Relaxed structures: F-43m GaAs(100) on P-3m1 CaZn2As2(10-11)

6 cells of GaAs(100) on 3 of CaZn2As2(10-11), with [011] along [2-1-1-3]; the film is strained by +4.5% and −3.0% in the plane and −0.5% along its normal. The learned potential PET-MAD placed the film on the substrate, for up to three pairs of terminations. DFT then relaxed up to 6 Å on each side of the interface, with the rest of the substrate held and the rest of the film rigid, and the same atoms of each slab alone.

The interface (90 As, 21 Ca, 48 Ga and 42 Zn atoms), relaxed in r2SCAN+rVV10:
201
Lattice="2.0668 7.8292 0 -12.4007 0 0 0 0 56" pbc="T T F"
Zn -8.271 2.436 6.731
Zn -4.137 2.436 6.731
Zn -0.004 2.436 6.731
As -10.339 3.704 6.85
As -6.205 3.704 6.85
As -2.072 3.704 6.85
Ca -8.276 5.819 7.173
Ca -4.143 5.819 7.173
Ca -0.009 5.819 7.173
As -8.276 0.099 7.296
As -4.142 0.099 7.296
As -0.009 0.099 7.296
Zn -10.341 1.232 8.2
Zn -6.207 1.232 8.2
Zn -2.074 1.232 8.2
Zn -10.334 4.061 9.352
Zn -6.2 4.061 9.352
Zn -2.067 4.061 9.352
As -8.27 5.314 10.081
As -4.136 5.314 10.081
As -0.003 5.314 10.081
Ca -10.338 7.471 10.32
Ca -6.205 7.471 10.32
Ca -2.071 7.471 10.32
As -10.337 1.788 10.603
As -6.203 1.788 10.603
As -2.07 1.788 10.603
Zn -8.267 3.026 11.267
Zn -4.134 3.026 11.267
Zn 0 3.026 11.267
Zn -8.267 5.731 12.56
Zn -4.134 5.731 12.56
Zn 0 5.731 12.56
As -10.334 6.963 13.268
As -6.2 6.963 13.268
As -2.067 6.963 13.268
Ca -10.334 1.282 13.506
Ca -6.2 1.282 13.506
Ca -2.067 1.282 13.506
As -8.267 3.43 13.743
As -4.134 3.43 13.743
As 0 3.43 13.743
Zn -10.334 4.662 14.451
Zn -6.2 4.662 14.451
Zn -2.067 4.662 14.451
Zn -10.334 7.367 15.744
Zn -6.2 7.367 15.744
Zn -2.067 7.367 15.744
As -10.334 0.77 16.452
As -6.2 0.77 16.452
As -2.067 0.77 16.452
Ca -8.267 2.919 16.689
Ca -4.134 2.919 16.689
Ca 0 2.919 16.689
As -10.334 5.067 16.926
As -6.2 5.067 16.926
As -2.067 5.067 16.926
Zn -8.267 6.299 17.635
Zn -4.134 6.299 17.635
Zn 0 6.299 17.635
Zn -10.334 1.175 18.927
Zn -6.2 1.175 18.927
Zn -2.067 1.175 18.927
As -8.267 2.407 19.636
As -4.134 2.407 19.636
As 0 2.407 19.636
Ca -10.334 4.556 19.873
Ca -6.2 4.556 19.873
Ca -2.067 4.556 19.873
As -8.267 6.704 20.11
As -4.134 6.704 20.11
As 0 6.704 20.11
Zn -8.267 0.107 20.818
Zn -4.134 0.107 20.818
Zn 0 0.107 20.818
Zn -8.267 2.812 22.111
Zn -4.134 2.812 22.111
Zn 0 2.812 22.111
As -10.325 4.072 22.727
As -6.218 4.056 22.85
As -2.093 4.048 22.857
Ca 0.025 6.21 22.996
Ca -8.28 6.187 23.05
Ca -4.148 6.196 23.086
As -8.28 0.489 23.278
As -4.087 0.485 23.295
As 0.073 0.52 23.297
Zn -6.172 1.679 23.896
Zn -1.993 1.709 23.911
Zn -10.291 1.832 24.007
Zn -10.363 4.527 25.147
Zn -6.276 4.386 25.333
Zn -2.013 4.686 25.295
As 0.062 5.88 25.863
Ca -8.408 0.008 26.23
As -8.365 5.615 26.198
As -4.252 5.607 26.2
Ca -12.325 0.116 26.349
As -6.102 1.914 26.315
As -1.923 2.329 26.359
Ca -1.939 7.799 26.386
As -10.311 2.284 26.473
Zn -8.05 3.067 26.969
Zn -4.188 3.229 27.155
Zn 0.207 3.823 27.154
Ga -9.117 4.747 28.534
Ga -4.381 6.632 28.502
Ga -1.622 1.789 28.749
As -6.466 7.587 29.241
As -2.182 6.35 29.329
As -11.958 0.813 29.358
As -7.124 3.622 29.36
As 1.043 4.848 29.37
As -3.73 2.535 29.519
Ga -7.879 1.68 30.72
Ga -11.59 2.874 30.817
Ga -2.979 4.467 30.841
Ga -6.859 5.674 30.774
Ga 1.641 6.89 30.828
Ga -4.172 0.424 30.864
As -6.049 1.068 32.247
As -9.73 2.272 32.241
As -1.111 3.65 32.215
As -4.952 5.018 32.216
As -8.799 6.218 32.201
As -0.186 7.602 32.267
Ga -10.314 0.338 33.624
Ga -1.678 1.72 33.639
Ga -5.468 3.029 33.612
Ga -9.267 4.269 33.622
Ga -0.647 5.609 33.635
Ga -4.447 6.937 33.646
As 0.208 1.042 35.048
As -3.581 2.347 35.048
As -7.37 3.652 35.048
As 1.242 4.957 35.048
As -2.547 6.261 35.048
As -6.337 7.566 35.048
Ga -4.097 0.389 36.447
Ga -7.886 1.694 36.447
Ga 0.726 2.999 36.447
Ga -3.063 4.304 36.447
Ga -6.852 5.609 36.447
Ga 1.759 6.914 36.447
As -5.992 1.042 37.859
As -9.781 2.347 37.859
As -1.17 3.652 37.859
As -4.959 4.957 37.859
As -8.748 6.261 37.859
As -0.136 7.566 37.859
Ga -10.297 0.389 39.258
Ga -1.685 1.694 39.258
Ga -5.474 2.999 39.258
Ga -9.264 4.304 39.258
Ga -0.652 5.609 39.258
Ga -4.441 6.914 39.258
As 0.208 1.042 40.67
As -3.581 2.347 40.67
As -7.37 3.652 40.67
As 1.242 4.957 40.67
As -2.547 6.261 40.67
As -6.337 7.566 40.67
Ga -4.097 0.389 42.069
Ga -7.886 1.694 42.069
Ga 0.726 2.999 42.069
Ga -3.063 4.304 42.069
Ga -6.852 5.609 42.069
Ga 1.759 6.914 42.069
As -5.992 1.042 43.481
As -9.781 2.347 43.481
As -1.17 3.652 43.481
As -4.959 4.957 43.481
As -8.748 6.261 43.481
As -0.136 7.566 43.481
Ga -10.297 0.389 44.88
Ga -1.685 1.694 44.88
Ga -5.474 2.999 44.88
Ga -9.264 4.304 44.88
Ga -0.652 5.609 44.88
Ga -4.441 6.914 44.88
As 0.211 1.048 46.283
As -3.583 2.337 46.283
As -7.367 3.658 46.283
As 1.24 4.947 46.283
As -2.545 6.267 46.283
As -6.338 7.557 46.283
Ga -4.095 0.387 47.73
Ga -7.886 1.693 47.697
Ga 0.727 2.997 47.73
Ga -3.063 4.303 47.697
Ga -6.851 5.607 47.73
Ga 1.759 6.913 47.697
As -6.087 0.788 49.218
As -9.685 2.596 49.222
As -1.264 3.398 49.218
As -4.862 5.205 49.222
As -8.842 6.007 49.218
As -0.04 7.815 49.222
Ga -10.29 0.386 49.303
Ga -5.468 2.995 49.303
Ga -0.645 5.605 49.303

The strained slab of F-43m GaAs(100) alone (48 As and 48 Ga atoms), relaxed in r2SCAN+rVV10:
96
Lattice="2.0668 7.8292 0 -12.4007 0 0 0 0 33.6" pbc="T T F"
Ga -1.677 1.687 6.688
Ga -9.255 4.297 6.688
Ga -4.433 6.906 6.688
As -11.906 0.969 6.835
As -3.847 2.407 6.835
As -7.084 3.579 6.834
As 0.976 5.016 6.834
As -2.261 6.189 6.834
As -6.603 7.626 6.834
Ga -7.877 1.688 8.324
Ga -3.054 4.298 8.325
Ga 1.768 6.907 8.325
Ga -4.088 0.383 8.356
Ga 0.735 2.993 8.356
Ga -6.843 5.602 8.355
As -5.991 1.035 9.778
As -9.764 2.338 9.778
As -1.168 3.645 9.778
As -4.941 4.948 9.778
As -8.746 6.255 9.778
As -0.119 7.557 9.778
Ga -10.289 0.382 11.176
Ga -1.677 1.687 11.178
Ga -5.466 2.991 11.176
Ga -9.256 4.296 11.178
Ga -0.644 5.601 11.175
Ga -4.433 6.906 11.178
As 0.217 1.032 12.593
As -3.572 2.337 12.593
As -7.362 3.642 12.593
As 1.25 4.947 12.593
As -2.539 6.251 12.593
As -6.328 7.556 12.593
Ga -4.088 0.379 13.991
Ga -7.877 1.684 13.991
Ga 0.734 2.989 13.991
Ga -3.055 4.294 13.991
Ga -6.844 5.599 13.991
Ga 1.768 6.903 13.991
As -5.984 1.032 15.403
As -9.773 2.337 15.403
As -1.161 3.642 15.403
As -4.95 4.947 15.403
As -8.739 6.251 15.403
As -0.128 7.556 15.403
Ga -10.289 0.379 16.802
Ga -1.677 1.684 16.802
Ga -5.466 2.989 16.802
Ga -9.255 4.294 16.802
Ga -0.643 5.599 16.802
Ga -4.433 6.903 16.802
As 0.217 1.032 18.215
As -3.572 2.337 18.215
As -7.362 3.642 18.215
As 1.25 4.947 18.215
As -2.539 6.251 18.215
As -6.328 7.556 18.215
Ga -4.088 0.379 19.613
Ga -7.877 1.684 19.613
Ga 0.734 2.989 19.613
Ga -3.055 4.294 19.613
Ga -6.844 5.599 19.613
Ga 1.768 6.903 19.613
As -5.984 1.032 21.025
As -9.773 2.337 21.025
As -1.161 3.642 21.025
As -4.95 4.947 21.025
As -8.739 6.251 21.025
As -0.128 7.556 21.025
Ga -10.289 0.379 22.424
Ga -1.677 1.684 22.424
Ga -5.466 2.989 22.424
Ga -9.255 4.294 22.424
Ga -0.643 5.599 22.424
Ga -4.433 6.903 22.424
As 0.219 1.038 23.827
As -3.574 2.327 23.828
As -7.359 3.648 23.827
As 1.248 4.937 23.828
As -2.537 6.257 23.827
As -6.33 7.547 23.828
Ga -7.878 1.683 25.241
Ga -3.055 4.293 25.241
Ga 1.767 6.903 25.241
Ga -4.087 0.377 25.274
Ga 0.736 2.987 25.274
Ga -6.843 5.596 25.274
Ga -10.282 0.375 26.847
As -6.078 0.778 26.762
As -9.676 2.585 26.766
Ga -5.46 2.985 26.847
As -1.256 3.388 26.762
As -4.854 5.195 26.766
Ga -0.637 5.595 26.847
As -8.834 5.997 26.762
As -0.031 7.805 26.766

The interface (90 As, 21 Ca, 48 Ga and 42 Zn atoms), relaxed in r2SCAN+rVV10:
201
Lattice="2.0668 7.8292 0 -12.4007 0 0 0 0 60.48" pbc="T T F"
Zn -8.271 2.436 7.77
Zn -4.137 2.436 7.77
Zn -0.004 2.436 7.77
As -10.339 3.704 7.889
As -6.205 3.704 7.889
As -2.072 3.704 7.889
Ca -8.276 5.819 8.211
Ca -4.143 5.819 8.211
Ca -0.009 5.819 8.211
As -8.276 0.099 8.335
As -4.142 0.099 8.335
As -0.009 0.099 8.335
Zn -10.341 1.232 9.239
Zn -6.207 1.232 9.239
Zn -2.074 1.232 9.239
Zn -10.334 4.061 10.39
Zn -6.2 4.061 10.39
Zn -2.067 4.061 10.39
As -8.27 5.314 11.119
As -4.136 5.314 11.119
As -0.003 5.314 11.119
Ca -10.338 7.471 11.359
Ca -6.205 7.471 11.359
Ca -2.071 7.471 11.359
As -10.337 1.788 11.642
As -6.203 1.788 11.642
As -2.07 1.788 11.642
Zn -8.267 3.026 12.306
Zn -4.134 3.026 12.306
Zn 0 3.026 12.306
Zn -8.267 5.731 13.598
Zn -4.134 5.731 13.598
Zn 0 5.731 13.598
As -10.334 6.963 14.307
As -6.2 6.963 14.307
As -2.067 6.963 14.307
Ca -10.334 1.282 14.544
Ca -6.2 1.282 14.544
Ca -2.067 1.282 14.544
As -8.267 3.43 14.781
As -4.134 3.43 14.781
As 0 3.43 14.781
Zn -10.334 4.662 15.489
Zn -6.2 4.662 15.489
Zn -2.067 4.662 15.489
Zn -10.334 7.367 16.782
Zn -6.2 7.367 16.782
Zn -2.067 7.367 16.782
As -10.334 0.77 17.49
As -6.2 0.77 17.49
As -2.067 0.77 17.49
Ca -8.267 2.919 17.728
Ca -4.134 2.919 17.728
Ca 0 2.919 17.728
As -10.334 5.067 17.965
As -6.2 5.067 17.965
As -2.067 5.067 17.965
Zn -8.267 6.299 18.673
Zn -4.134 6.299 18.673
Zn 0 6.299 18.673
Zn -10.334 1.175 19.966
Zn -6.2 1.175 19.966
Zn -2.067 1.175 19.966
As -8.267 2.407 20.674
As -4.134 2.407 20.674
As 0 2.407 20.674
Ca -10.334 4.556 20.911
Ca -6.2 4.556 20.911
Ca -2.067 4.556 20.911
As -8.267 6.704 21.148
As -4.134 6.704 21.148
As 0 6.704 21.148
Zn -8.267 0.107 21.857
Zn -4.134 0.107 21.857
Zn 0 0.107 21.857
Zn -8.267 2.812 23.15
Zn -4.134 2.812 23.15
Zn 0 2.812 23.15
As -2.074 4.049 23.812
As -10.332 4.052 23.784
As -6.195 4.015 23.87
Ca -8.269 6.181 24.116
Ca -4.157 6.2 24.13
Ca 0.007 6.198 24.081
As 0.007 0.524 24.317
As -8.31 0.52 24.409
As -4.159 0.537 24.355
Zn -6.265 1.735 25.007
Zn -2.061 1.764 25.036
Zn -10.365 1.802 25.078
Zn -10.349 4.488 26.224
Zn -2.029 4.574 26.231
Zn -6.174 4.495 26.341
As -8.255 5.631 27.041
As 0.041 5.729 26.988
As -4.143 5.784 27.082
Ca -0.018 0 27.284
Ca -1.968 7.802 27.277
As -1.992 2.124 27.488
As -10.393 2.178 27.553
Ca -6.269 7.79 27.622
As -5.901 2.229 27.651
Zn -0.009 3.493 28.114
Zn -3.814 3.601 28.077
Zn -8.529 3.547 28.215
As -7.043 2.465 29.813
As -1.662 4.506 29.792
As -8.849 7.261 29.763
Ga -5.934 4.468 31.027
Ga -5.26 7.605 30.952
Ga -10.95 0.993 31.541
Ga -9.571 5.82 31.482
Ga -1.38 6.138 31.522
Ga -2.194 3.148 31.628
As -3.205 7.354 32.576
As -8.854 0.831 32.729
As -4.298 3.418 32.715
As -7.831 4.698 32.718
As 0.729 6.036 32.738
As -0.353 2.077 32.772
Ga -4.693 1.412 34.088
Ga -8.402 2.77 34.136
Ga -3.629 5.384 34.075
Ga -7.395 6.703 34.115
Ga -0.885 0.141 34.201
Ga 0.204 4.069 34.155
As -2.8 0.807 35.547
As -1.734 4.727 35.527
As -5.504 6.028 35.538
As -6.535 2.099 35.561
As -10.308 3.409 35.55
As -9.288 7.324 35.559
Ga -7.062 0.151 36.946
Ga -10.851 1.456 36.946
Ga -2.24 2.761 36.946
Ga -6.029 4.066 36.946
Ga -9.818 5.37 36.946
Ga -1.206 6.675 36.946
As -8.958 0.804 38.358
As -0.346 2.108 38.358
As -4.135 3.413 38.358
As -7.925 4.718 38.358
As 0.687 6.023 38.358
As -3.102 7.328 38.358
Ga -0.862 0.151 39.757
Ga -4.651 1.456 39.757
Ga -8.44 2.761 39.757
Ga 0.171 4.066 39.757
Ga -3.618 5.37 39.757
Ga -7.407 6.675 39.757
As -2.757 0.804 41.169
As -6.547 2.108 41.169
As -10.336 3.413 41.169
As -1.724 4.718 41.169
As -5.513 6.023 41.169
As -9.302 7.328 41.169
Ga -7.062 0.151 42.568
Ga -10.851 1.456 42.568
Ga -2.24 2.761 42.568
Ga -6.029 4.066 42.568
Ga -9.818 5.37 42.568
Ga -1.206 6.675 42.568
As -8.958 0.804 43.98
As -0.346 2.108 43.98
As -4.135 3.413 43.98
As -7.925 4.718 43.98
As 0.687 6.023 43.98
As -3.102 7.328 43.98
Ga -0.862 0.151 45.379
Ga -4.651 1.456 45.379
Ga -8.44 2.761 45.379
Ga 0.171 4.066 45.379
Ga -3.618 5.37 45.379
Ga -7.407 6.675 45.379
As -2.757 0.804 46.791
As -6.547 2.108 46.791
As -10.336 3.413 46.791
As -1.724 4.718 46.791
As -5.513 6.023 46.791
As -9.302 7.328 46.791
Ga -7.069 0.176 48.192
Ga -10.843 1.431 48.191
Ga -2.246 2.786 48.192
Ga -6.021 4.041 48.191
Ga -9.824 5.396 48.192
Ga -1.198 6.65 48.191
As -0.345 2.107 49.589
As -7.923 4.717 49.589
As -3.1 7.327 49.589
As -8.958 0.8 49.667
As -4.136 3.409 49.667
As 0.687 6.019 49.667
Ga -1.342 0.311 50.934
Ga -4.18 1.29 50.938
Ga -8.92 2.921 50.934
Ga 0.642 3.9 50.938
Ga -4.097 5.531 50.934
Ga -6.936 6.51 50.938
As -2.762 0.794 52.726
As -10.341 3.404 52.726
As -5.518 6.014 52.726

The strained slab of F-43m GaAs(100) alone (48 As and 48 Ga atoms), relaxed in r2SCAN+rVV10:
96
Lattice="2.0668 7.8292 0 -12.4007 0 0 0 0 38.4" pbc="T T F"
As -6.679 2.141 7.629
As -1.854 4.75 7.631
As -9.429 7.359 7.629
Ga -6.938 0.665 9.404
Ga -10.986 0.933 9.406
Ga -2.116 3.274 9.406
Ga -6.164 3.544 9.404
Ga -9.693 5.884 9.405
Ga -1.341 6.153 9.407
As -0.348 2.114 10.688
As -7.926 4.724 10.688
As -3.105 7.334 10.688
As -8.967 0.786 10.787
As -4.145 3.396 10.787
As 0.679 6.005 10.787
Ga -0.895 0.172 12.146
Ga -8.473 2.782 12.146
Ga -3.651 5.391 12.146
Ga -4.655 1.429 12.168
Ga 0.167 4.039 12.168
Ga -7.411 6.648 12.168
As -2.77 0.797 13.585
As -6.568 2.105 13.567
As -10.348 3.407 13.585
As -1.746 4.715 13.567
As -5.526 6.017 13.585
As -9.324 7.325 13.567
Ga -7.082 0.147 14.973
Ga -10.871 1.452 14.973
Ga -2.259 2.757 14.973
Ga -6.048 4.061 14.973
Ga -9.837 5.366 14.973
Ga -1.226 6.671 14.973
As -8.977 0.8 16.386
As -0.366 2.104 16.386
As -4.155 3.409 16.386
As -7.944 4.714 16.386
As 0.668 6.019 16.386
As -3.121 7.324 16.386
Ga -0.881 0.147 17.784
Ga -4.67 1.452 17.784
Ga -8.459 2.757 17.784
Ga 0.152 4.061 17.784
Ga -3.637 5.366 17.784
Ga -7.426 6.671 17.784
As -2.777 0.8 19.197
As -6.566 2.104 19.197
As -10.355 3.409 19.197
As -1.743 4.714 19.197
As -5.532 6.019 19.197
As -9.322 7.324 19.197
Ga -7.082 0.147 20.595
Ga -10.871 1.452 20.595
Ga -2.259 2.757 20.595
Ga -6.048 4.061 20.595
Ga -9.837 5.366 20.595
Ga -1.226 6.671 20.595
As -8.977 0.8 22.008
As -0.366 2.104 22.008
As -4.155 3.409 22.008
As -7.944 4.714 22.008
As 0.668 6.019 22.008
As -3.121 7.324 22.008
Ga -0.881 0.147 23.406
Ga -4.67 1.452 23.406
Ga -8.459 2.757 23.406
Ga 0.152 4.061 23.406
Ga -3.637 5.366 23.406
Ga -7.426 6.671 23.406
As -2.777 0.8 24.819
As -6.566 2.104 24.819
As -10.355 3.409 24.819
As -1.743 4.714 24.819
As -5.532 6.019 24.819
As -9.322 7.324 24.819
Ga -7.088 0.172 26.219
Ga -10.863 1.427 26.218
Ga -2.265 2.782 26.219
Ga -6.04 4.037 26.218
Ga -9.844 5.392 26.219
Ga -1.218 6.646 26.218
As -0.364 2.103 27.617
As -7.942 4.713 27.617
As -3.12 7.323 27.617
As -8.977 0.796 27.694
As -4.155 3.405 27.694
As 0.668 6.015 27.694
Ga -1.361 0.307 28.961
Ga -4.199 1.286 28.965
Ga -8.939 2.917 28.961
Ga 0.623 3.896 28.965
Ga -4.117 5.527 28.961
Ga -6.955 6.506 28.965
As -2.782 0.79 30.753
As -10.36 3.4 30.753
As -5.537 6.01 30.753
